Relaxed crystal structures

Li3NiCo2O6 (C2/m), relaxed in r2SCAN+U:
{"group": "C2/m", "cell": {"a": 4.933, "b": 2.796, "c": 14.059, "beta": 90.96}, "sites": [["Li", "2a", 0, 0, 0], ["Li", "4i", 0.3241, 0, 0.6687], ["Ni", "2c", 0, 0, 0.5], ["Co", "4i", 0.3403, 0, 0.1656], ["O", "4i", 0.0119, 0, 0.238], ["O", "4i", 0.3312, 0, 0.9069], ["O", "4i", 0.3573, 0, 0.4234]]}

Li2NiO3 (C2/m), no spin, relaxed in r2SCAN+U:
{"group": "C2/m", "cell": {"a": 4.838, "b": 8.369, "c": 4.944, "beta": 109.27}, "sites": [["Ni", "4g", 0, 0.1669, 0], ["Li", "2b", 0, 0.5, 0], ["Li", "2c", 0, 0, 0.5], ["Li", "4h", 0, 0.6628, 0.5], ["O", "4i", 0.2184, 0, 0.2249], ["O", "8j", 0.2531, 0.3213, 0.2219]]}

Li3NiCoO5 (P-1), relaxed in r2SCAN+U:
{"group": "P-1", "cell": {"a": 7.397, "b": 4.855, "c": 5.665, "alpha": 106.51, "beta": 56.15, "gamma": 109.22}, "sites": [["Li", "1a", 0, 0, 0], ["Li", "1b", 0, 0, 0.5], ["Li", "2i", 0.1878, 0.6116, 0.516], ["Li", "2i", 0.3987, 0.1983, 0.5072], ["Ni", "2i", 0.1983, 0.5994, 0.0006], ["Co", "2i", 0.3981, 0.1993, -0.0004], ["O", "2i", 0.9105, 0.6737, 0.2225], ["O", "2i", 0.1233, 0.3153, 0.225], ["O", "2i", 0.3084, 0.8936, 0.2182], ["O", "2i", 0.5192, 0.4956, 0.215], ["O", "2i", 0.6978, 0.1038, 0.2263]]}

Li3Co2O5 (P-1), relaxed in r2SCAN+U:
{"group": "P-1", "cell": {"a": 7.416, "b": 4.855, "c": 5.677, "alpha": 106.28, "beta": 55.94, "gamma": 108.86}, "sites": [["Li", "1a", 0, 0, 0], ["Li", "1b", 0, 0, 0.5], ["Li", "2i", 0.1894, 0.61, 0.5096], ["Li", "2i", 0.3953, 0.1985, 0.5068], ["Co", "2i", 0.1968, 0.6038, 0.0011], ["Co", "2i", 0.3994, 0.1994, -0.001], ["O", "2i", 0.9135, 0.674, 0.2245], ["O", "2i", 0.1227, 0.3161, 0.2226], ["O", "2i", 0.3094, 0.8975, 0.2208], ["O", "2i", 0.5179, 0.4943, 0.2153], ["O", "2i", 0.6973, 0.1054, 0.2244]]}

Li3NiCoO5 (P-1), relaxed in r2SCAN+U:
{"group": "P-1", "cell": {"a": 4.913, "b": 5.683, "c": 6.21, "alpha": 102.61, "beta": 105.05, "gamma": 72.73}, "sites": [["Ni", "2i", 0.2018, 0.5504, 0.4026], ["Co", "2i", 0.0021, 0.7545, 0.0017], ["Li", "2i", 0.799, 0.9567, 0.597], ["Li", "2i", 0.5898, 0.1347, 0.1954], ["Li", "2i", 0.409, 0.337, 0.7998], ["O", "2i", 0.0772, 0.6348, 0.6851], ["O", "2i", 0.9236, 0.8243, 0.2926], ["O", "2i", 0.7301, 0.0474, 0.9133], ["O", "2i", 0.5064, 0.2792, 0.4997], ["O", "2i", 0.2701, 0.4587, 0.1103]]}

Li3NiCoO5 (P-1), relaxed in r2SCAN+U:
{"group": "P-1", "cell": {"a": 7.434, "b": 4.835, "c": 5.731, "alpha": 107.33, "beta": 55.58, "gamma": 108.92}, "sites": [["Li", "1a", 0, 0, 0], ["Li", "1b", 0, 0, 0.5], ["Li", "2i", 0.1903, 0.5933, 0.5173], ["Li", "2i", 0.383, 0.1855, 0.5203], ["Co", "2i", 0.1975, 0.5987, 0.0007], ["Ni", "2i", 0.398, 0.1993, 0.0008], ["O", "2i", 0.9073, 0.679, 0.2282], ["O", "2i", 0.1261, 0.3121, 0.2238], ["O", "2i", 0.3153, 0.9058, 0.2163], ["O", "2i", 0.5119, 0.5053, 0.2141], ["O", "2i", 0.6928, 0.0969, 0.2232]]}
